Relaxed structures: amorphous Si50K26Na24 oxide

A learned potential made each cell by melting and quenching, and DFT then relaxed it at 0 K.

A cell of the glass, with its volume free (K11Na11O55Si22), relaxed in r2SCAN+rVV10:
99
Lattice="11.5024 0 0 0 11.5024 0 0 0 11.5024" pbc="T T T"
Si 9.264 2.81 0.195
O 8.078 1.597 0.3
O 9.095 9.629 0.633
O 0.874 0.144 0.674
O 1.923 4.87 0.663
O 6.721 10.884 0.74
O 4.119 8.46 0.85
Si 2.162 1.049 1.147
O 0.8 9.01 1.112
Na 2.031 7.163 1.31
Si 7.906 10.072 1.55
O 9.57 3.151 1.723
O 1.521 2.397 1.854
Si 2.113 3.927 1.924
Na 4.863 10.312 1.941
O 3.138 0.225 2.065
K 5.417 6.702 2.33
O 3.708 3.796 2.375
O 7.139 8.891 2.416
Na 10.581 9.226 2.486
K 7.157 2.36 2.683
O 8.477 11.142 2.69
K 10.886 1.312 3.222
K 10.074 5.177 3.159
Na 1.904 9.641 3.248
O 1.382 4.557 3.286
O 9.27 7.68 3.481
O 5.941 4.293 3.727
O 1.749 7.19 3.661
Si 4.393 4.083 3.84
Si 7.85 8.271 3.847
O 6.053 11.343 3.82
Na 4.028 0.686 4.011
Si 7.592 11.132 4.099
Si 2.025 5.747 4.232
O 3.639 5.44 4.422
O 11.492 10.359 4.359
O 6.798 7.34 4.601
O 3.929 2.844 4.833
O 7.957 9.687 4.796
O 8.221 0.899 4.923
O 3.157 10.298 5.047
Na 7.182 5.238 5.244
K 11.103 7.485 5.194
K 5.419 9.325 5.569
O 1.38 5.529 5.735
O 9.355 5.244 5.917
Si 11.313 10.595 5.922
O 10.46 0.51 6.234
Si 8.974 1.117 6.344
Si 3.686 2.577 6.425
Si 2.765 10.985 6.404
O 3.431 0.986 6.525
O 8.995 2.694 6.623
O 1.194 11.109 6.732
O 10.764 9.373 6.809
O 2.387 3.372 6.966
O 11.338 3.752 7.017
Si 9.734 4.119 6.971
Si 1.25 4.562 7.074
K 3.396 6.966 7.146
K 8.549 7.628 7.1
O 5.014 3.018 7.24
O 8.237 0.297 7.514
O 3.365 10.125 7.716
O 5.854 10.683 7.811
O 4.815 5.43 8.444
O 1.417 5.464 8.363
O 9.336 4.539 8.504
Si 7.336 10.862 8.486
Si 5.281 3.932 8.587
Na 10.084 10.466 8.567
K 1.102 8.483 8.663
O 8.06 9.502 8.808
Si 4.518 10.629 8.757
O 6.849 3.796 8.994
K 0.855 1.294 9.172
O 4.153 0.602 9.311
Si 8.072 4.754 9.547
Na 5.634 7.131 9.646
O 7.739 6.31 9.658
O 7.083 0.304 9.776
O 4.347 3.202 9.765
O 4.824 9.555 9.929
O 3.211 7.519 10.005
Na 2.981 5.289 10.072
O 11.436 10.201 10.24
K 11.395 4.673 10.421
Si 4.207 1.746 10.462
Na 8.659 8.205 10.517
O 10.417 2.228 10.759
O 2.478 9.996 10.797
Si 3.619 8.799 10.876
O 8.561 4.14 10.982
Si 6.857 0.702 11.297
O 2.813 1.689 11.256
Na 10.097 0.091 11.454
O 5.456 1.501 11.466
Si 0.967 10.105 11.473

A cell of the glass, with its volume free (K12Na10O55Si22), relaxed in r2SCAN+rVV10:
99
Lattice="11.4048 0 0 0 11.4048 0 0 0 11.4048" pbc="T T T"
O 3.504 10.648 0.082
Si 8.696 10.075 0.373
O 7.75 2.278 0.576
O 10.305 10.151 0.742
Si 0.131 8.965 0.848
K 10.419 1.294 1.038
O 3.604 8.174 0.995
K 2.353 2.439 1.178
Na 8.792 7.332 1.167
Na 4.884 6.317 1.283
O 0.229 4.016 1.444
Si 3.095 9.641 1.408
O 1.439 9.771 1.502
O 7.788 10.007 1.651
K 7.378 4.419 1.795
Na 5.783 9.023 1.774
O 10.926 7.882 1.869
K 1.793 6.392 2.011
O 3.776 4.595 2.259
O 6.812 7.071 2.259
O 3.823 10.266 2.697
K 6.525 0.752 2.755
Si 11.166 3.713 2.902
O 4.346 2.082 3.129
O 9.54 3.435 3.168
Na 9.566 9.863 3.242
O 0.095 2.156 3.494
Si 3.995 3.591 3.474
Na 2.617 0.625 3.7
O 9.13 0.699 3.697
Si 7.18 7.045 3.803
Na 10.507 7.224 3.94
Si 9.884 2.023 4.037
O 0.318 4.808 4.027
O 7.484 5.409 4.284
O 8.347 7.971 4.333
O 2.579 3.419 4.406
O 5.062 4.195 4.622
O 5.72 6.959 4.73
O 10.945 9.219 4.943
Si 1.58 4.504 5.048
Na 3.956 9.755 4.996
Si 6.044 5.371 5.076
O 2.414 5.875 5.188
O 2.214 8.464 5.414
O 9.846 2.514 5.598
O 2.514 0.128 5.849
Si 0.656 8.803 5.945
K 8.639 9.805 6.172
Si 2.226 7.047 6.307
K 4.062 2.147 6.532
O 1.015 4.058 6.484
O 0.56 7.245 6.587
O 6.281 5.325 6.675
O 0.055 0.788 6.782
O 5.226 9.511 6.835
K 9.37 5.833 6.854
Si 10.264 1.824 6.985
Si 1.45 11.348 6.982
O 7.184 2.911 7.07
O 0.879 9.819 7.219
O 6.38 0.426 7.319
Na 5.366 7.37 7.259
O 3.177 6.955 7.548
O 8.974 0.997 7.575
Si 7.446 1.518 7.846
Si 6.395 4.161 7.833
Si 5.82 10.405 7.967
O 10.686 2.963 8.058
Si 0.687 3.861 8.078
O 9.176 8.115 8.278
O 5 3.729 8.403
O 1.973 0.287 8.503
O 1.936 2.917 8.608
O 7.144 9.782 8.701
O 7.489 4.77 8.871
O 0.455 5.135 8.957
Si 7.958 8.452 9.231
O 4.754 10.791 9.162
O 7.236 1.79 9.422
O 6.835 7.262 9.386
K 2.652 8.874 9.415
K 10.767 10.506 9.364
Si 1.969 1.555 9.538
K 3.265 5.348 9.534
Na 10.695 6.956 9.68
O 3.522 1.524 10.205
Si 7.189 5.8 10.167
Si 4.404 0.16 10.544
Na 5.386 3.189 10.539
O 0.821 1.507 10.608
K 10.06 3.82 10.635
O 8.497 8.825 10.749
O 8.465 0.004 10.84
O 0.463 8.498 10.764
Si 7.347 1.184 10.939
O 8.58 5.888 10.942
O 5.885 5.313 10.953
O 5.8 0.645 11.246

A cell of the glass, with its volume free (K11Na11O55Si22), relaxed in r2SCAN+rVV10:
99
Lattice="11.5622 0 0 0 11.5622 0 0 0 11.5622" pbc="T T T"
O 9.376 1.376 0
O 0.951 9.451 0.076
Na 6.855 1.685 0.191
O 0.001 2.804 0.199
K 7.371 7.937 0.227
O 5.004 6.942 0.294
Si 10.878 1.327 0.468
K 8.767 4.214 0.598
Na 4.72 4.642 0.929
O 0.992 5.127 0.859
O 2.504 2.882 1.012
O 7.007 10.993 1.027
O 3.128 0.307 1.2
Si 1.046 3.56 1.201
O 2.885 8.191 1.335
Si 4.327 7.346 1.676
O 4.846 2.333 1.789
Si 3.307 1.72 1.866
Na 1.278 10.792 1.887
O 11.35 1.026 2.025
O 5.248 8.456 2.521
O 3.908 6.106 2.599
Si 7.217 11.162 2.586
O 7.222 2.754 2.668
O 0.662 3.413 2.765
O 8.553 0.5 2.942
O 9.773 2.871 2.939
Na 1.676 6.191 2.859
O 7.649 7.224 2.908
Si 5.794 2.11 3.09
O 5.984 0.497 3.296
Si 11.258 2.171 3.268
O 0.415 7.895 3.361
O 2.911 1.787 3.453
Si 8.484 2.05 3.509
Na 9.778 7.524 3.546
Si 6.616 8.298 3.5
O 7.336 9.806 3.451
O 1.086 10.52 3.983
K 3.823 10.447 4.161
O 5.125 2.767 4.396
Si 0.714 9.05 4.407
Na 4.485 6.636 4.639
O 11.378 1.743 4.76
Si 3.587 2.31 4.865
O 6.127 8.031 5.002
O 8.302 2.093 5.059
Na 7.524 6.212 5.264
O 2.863 3.694 5.376
K 9.583 11.287 5.356
O 1.976 8.657 5.476
O 10.957 9.085 5.466
K 9.864 4.06 5.81
O 9.613 6.764 5.764
O 3.664 1.162 5.935
O 2.638 6.252 5.959
K 1.19 0.185 6.324
Si 3.301 4.833 6.442
O 4.903 5.058 6.38
Si 10.503 7.863 6.469
Si 1.881 7.535 6.633
K 6.546 1.859 6.738
O 7.489 4.656 6.957
O 0.354 7.18 7.012
Si 6.073 4.965 7.625
K 6.037 8.787 7.554
O 9.772 8.557 7.751
O 2.728 4.638 7.909
O 2.636 8.096 7.96
O 9.732 11.27 7.979
Na 3.816 1.093 8.126
O 5.535 3.588 8.409
O 3.884 10.449 8.366
O 5.981 6.296 8.498
Si 9.373 9.88 8.675
K 8.711 6.332 8.817
K 10.821 1.954 8.934
O 1.966 2.286 8.934
Si 2.781 9.464 8.87
O 1.318 10.244 9.146
Si 2.354 3.792 9.251
O 7.927 9.619 9.318
Na 4.215 6.45 9.834
O 1.095 4.627 9.863
Si 5.197 3.202 9.986
O 4.945 1.613 10.082
O 10.391 9.775 10.061
O 3.693 4 10.214
O 3.169 8.851 10.357
Si 0.286 10.318 10.42
Na 2.632 1.173 10.716
O 10.473 5.868 10.822
O 1.448 7.014 10.83
Si 0.468 5.698 10.927
O 6.277 3.767 11.019
O 0.212 0.275 11.062
K 4.999 10.662 11.054
Na 8.573 10.931 11.071
Si 2.121 8.311 11.492

A cell of the glass, with its volume free (K12Na10O55Si22), relaxed in r2SCAN+rVV10:
99
Lattice="11.6402 0 0 0 11.6402 0 0 0 11.6402" pbc="T T T"
O 6.878 0.041 0.032
O 4.117 11.435 0.009
K 2.615 1.862 0.199
O 2.841 8.169 0.33
Si 7.303 5.592 0.435
Na 2.169 10.254 0.521
O 0.135 5.444 0.591
O 0.029 0.313 0.799
Si 9.126 3.301 0.818
O 5.908 4.776 0.786
O 7.369 7.102 0.875
O 3.327 4.481 0.951
O 8.237 2.024 1.151
Na 5.113 8.02 1.197
Si 10.648 10.791 1.157
O 9.05 11.128 1.22
O 8.383 4.681 1.293
Si 7.72 0.458 1.37
O 10.555 3.334 1.554
K 10.086 7.459 1.653
Si 11.58 4.563 1.989
O 1.274 3.631 2.212
Si 2.869 3.978 2.46
K 1.899 7.468 2.476
O 11.021 9.911 2.48
K 4.207 0.071 2.637
Na 0.13 1.64 2.63
O 6.81 0.375 2.657
O 2.058 10.186 2.82
O 3.609 2.667 2.944
K 6.245 3.082 2.948
O 11.21 5.596 3.101
O 4.744 7.273 3.298
O 2.917 5.264 3.424
Si 0.656 10.042 3.586
O 9.809 1.161 3.707
K 7.263 6.394 3.773
Si 4.156 6.127 4.274
O 0.372 11.441 4.42
O 0.551 8.721 4.497
O 5.208 4.94 4.637
Si 10.703 0.725 4.928
Na 0.9 6.283 4.886
K 7.645 0.497 5.044
K 3.251 9.181 5.17
Na 3.251 3.63 5.286
O 11.595 2.038 5.497
O 3.282 6.711 5.489
O 1.249 4.363 5.989
K 10.148 8.988 5.998
O 10 11.58 6.14
O 10.218 4.201 6.2
O 8.046 5.829 6.204
Si 0.019 3.434 6.33
Na 6.162 4.744 6.602
Si 9.284 5.264 6.99
K 0.714 0.094 7.354
Na 2.567 5.891 7.365
O 10.251 6.569 7.404
O 7.075 1.077 7.471
O 2.513 9.889 7.6
O 0.143 2.924 7.923
Na 9.143 0.612 8.028
O 5.03 2.714 8.011
O 0.907 7.651 8.043
O 4.698 5.338 8.18
O 2.647 3.735 8.431
O 8.882 4.476 8.384
Si 6.234 1.739 8.62
Si 11.097 7.157 8.633
Si 1.953 8.836 8.614
Si 4.249 3.949 8.754
K 5.769 7.603 8.775
Si 1.374 2.888 8.988
O 10.374 8.493 9.242
Na 3.33 11.493 9.158
O 3.161 7.975 9.306
O 1.705 1.41 9.438
O 10.514 11.17 9.415
O 7.168 2.787 9.523
O 5.449 0.707 9.604
Si 8.228 3.974 9.75
O 11.191 6.012 9.765
O 1.061 9.584 9.805
Si 11.074 9.82 9.997
O 0.8 3.689 10.339
O 5.723 9.743 10.295
O 4.431 3.769 10.386
O 7.575 5.294 10.479
O 2.027 6.004 10.468
Na 11.138 1.409 10.564
Si 0.631 5.258 10.713
O 9.35 3.385 10.821
Si 3.081 7.22 10.759
Si 5.507 11.223 10.861
O 4.488 6.381 11.016
K 8.062 9.247 11.022
Si 4.523 4.848 11.586
O 10.732 9.602 11.591

A cell of the glass, with its volume free (K11Na11O55Si22), relaxed in r2SCAN+rVV10:
99
Lattice="11.5356 0 0 0 11.5356 0 0 0 11.5356" pbc="T T T"
O 9.449 7.667 0.007
O 9.216 2.78 0.142
Na 7.05 2.045 0.169
Si 4.465 0.441 0.343
Si 1.39 0.322 0.501
O 0.754 1.838 0.525
O 1.079 4.444 0.512
K 3.031 6.014 0.475
Na 10.183 0.967 0.946
O 2.945 0.432 0.984
K 0.382 8.421 1.05
Si 8.919 6.94 1.306
O 7.733 5.898 1.352
O 0.534 11 1.535
O 5.495 0.585 1.624
O 10.331 6.264 1.949
Na 8.725 3.9 1.967
K 5.596 4.779 2.018
O 8.52 8.276 2.301
Na 1.189 3.234 2.487
O 6.997 2.555 2.555
O 2.674 7.041 2.842
Si 5.843 1.536 2.918
Na 2.365 11.039 3.093
O 10.725 3.862 3.208
Na 4.384 8.337 3.215
Si 10.653 5.439 3.332
O 4.464 2.299 3.363
O 6.535 9.633 3.405
Si 7.599 8.427 3.583
O 6.647 7.137 3.887
K 10.827 10.174 3.852
O 0.417 6.105 4.039
O 1.982 1.468 4.078
Si 1.724 7.124 4.12
O 6.25 0.55 4.181
O 9.313 5.814 4.239
O 4.134 10.349 4.189
Si 3.26 2.298 4.474
O 2.811 3.917 4.474
Si 5.664 10.589 4.468
O 1.229 8.572 4.592
O 4.958 5.46 4.734
O 8.574 8.792 4.83
Si 6.148 6.421 5.261
K 8.122 2.081 5.405
Si 3.484 5.089 5.375
K 0.031 2.677 5.475
O 2.532 6.385 5.456
O 10.321 0.416 5.755
Si 9.033 5.598 5.811
O 3.841 2.002 5.982
O 7.383 5.683 5.992
O 6.081 10.17 6.004
O 5.525 7.552 6.242
K 2.456 10.401 6.326
Si 8.99 8.496 6.362
O 9.608 4.314 6.513
O 9.606 6.997 6.52
Na 0.514 7.676 6.667
O 3.838 4.472 6.849
O 10.194 9.482 6.761
O 6.176 2.983 6.912
Si 4.616 2.987 7.078
Si 6.073 8.898 7.057
Si 10.268 11.123 7.087
O 7.689 8.603 7.316
O 8.952 11.384 8.04
Na 7.807 3.924 8.07
O 1.932 8.69 8.147
O 0.067 11.276 8.061
Na 11.028 4.811 8.233
O 5.266 9.122 8.374
O 4.179 2.465 8.557
K 3.826 6.588 8.587
K 5.729 0.228 8.668
O 0.217 6.75 8.896
O 9.109 2.183 9.117
K 9.098 7.273 9.217
Si 1.069 8.045 9.351
Si 8.935 0.597 9.513
Si 0.055 10.812 9.642
O 9.224 4.741 9.707
O 11.429 9.222 9.789
Na 3.445 9.499 9.772
O 11.321 3.258 10.023
Si 3.954 3.022 10.097
Si 9.653 3.305 10.242
O 10.3 0.052 10.302
O 2.343 2.837 10.262
O 7.667 0.3 10.389
O 4.505 4.465 10.413
O 1.374 11.313 10.471
O 2.009 7.818 10.642
O 4.775 10.694 11.034
O 4.684 1.861 11.05
Si 1.008 3.179 11.108
Na 11.061 5.864 11.062
K 7.126 9.568 11.474

A cell of the glass, with its volume free (K12Na10O55Si22), relaxed in r2SCAN+rVV10:
99
Lattice="11.657 0 0 0 11.657 0 0 0 11.657" pbc="T T T"
Na 4.117 3.563 0.351
O 2.984 5.498 0.433
Si 9.716 9.636 0.527
O 11.127 8.878 0.669
Na 1.741 2.014 0.833
O 9.42 3.943 0.768
O 0.577 6.57 0.962
Si 7.111 8.319 0.97
O 10.096 11.138 1.022
O 6.123 9.57 1.117
Si 9.48 0.949 1.207
O 0.477 3.773 1.237
Si 2.037 6.102 1.538
O 8.649 8.889 1.48
K 4.812 0.187 1.682
Si 10.683 3.54 1.759
Na 7.307 4.684 1.788
Na 4.782 6.36 1.827
O 10.589 1.876 1.927
O 6.846 7.024 1.872
O 2.772 7.491 2.103
O 8.2 0.839 2.213
O 3.276 2.359 2.463
O 5.215 4.29 2.527
O 1.788 5.297 2.944
K 10.37 6.977 3.067
O 10.385 4.18 3.238
Si 4.28 3.27 3.314
Na 1.164 3.054 3.466
Si 2.411 8.049 3.613
Si 8.348 1.291 3.785
K 6.518 9.219 3.797
O 3.338 9.377 3.761
O 8.206 2.907 3.872
O 0.875 8.258 3.91
K 0.731 10.899 3.946
O 5.25 2.347 4.327
O 4.673 11.444 4.333
O 9.716 0.787 4.469
Si 9.333 3.974 4.523
O 3.478 4.131 4.521
Si 2.344 5.337 4.491
O 7.142 0.514 4.552
O 3.053 6.84 4.639
Si 5.611 0.926 4.952
O 8.652 5.32 4.952
O 0.53 1.615 5.062
K 6.028 5.164 5.09
Si 3.831 10.204 5.131
O 1.246 4.956 5.539
Si 10.703 1.544 5.645
O 10.058 3.106 5.713
O 4.935 9.348 5.897
O 2.605 10.809 5.914
Na 2.082 2.938 6.154
K 0.627 7.303 6.402
O 5.654 0.915 6.592
Na 3.94 7.562 6.786
O 10.49 0.763 7.01
Na 1.192 0.175 7.224
O 5.394 3.472 7.237
K 8.175 11.179 7.188
Si 5.342 1.944 7.803
Na 11.28 3.89 7.785
K 8.085 5.403 7.813
O 5.117 6.03 7.821
O 10.607 6.03 8.024
O 1.346 2.315 8.158
Si 4.75 4.592 8.313
O 2.471 8.223 8.279
K 4.105 10.425 8.273
O 3.892 1.623 8.43
O 3.187 4.162 8.5
O 11.451 8.534 8.613
O 8.889 7.833 8.88
O 6.482 1.826 8.97
Si 2.643 2.632 9.014
Si 10.448 7.278 8.962
Si 1.342 8.984 9.117
O 7.001 9.764 9.064
O 1.45 10.563 9.195
K 11.259 0.738 9.557
O 5.471 4.176 9.754
Si 7.989 8.812 9.838
O 10.614 3.345 10.029
Si 6.446 2.943 10.245
O 7.938 3.631 10.248
K 3.997 7.175 10.215
O 2.543 2.596 10.592
O 10.743 6.941 10.557
O 1.42 8.244 10.661
O 9.12 9.76 10.68
Na 0.913 4.408 10.801
Si 9.349 3.183 10.929
O 7.316 7.897 11.026
K 6.869 11.502 10.976
O 9.109 1.566 11.406
Si 0.178 7.671 11.505
O 5.989 2.267 11.586
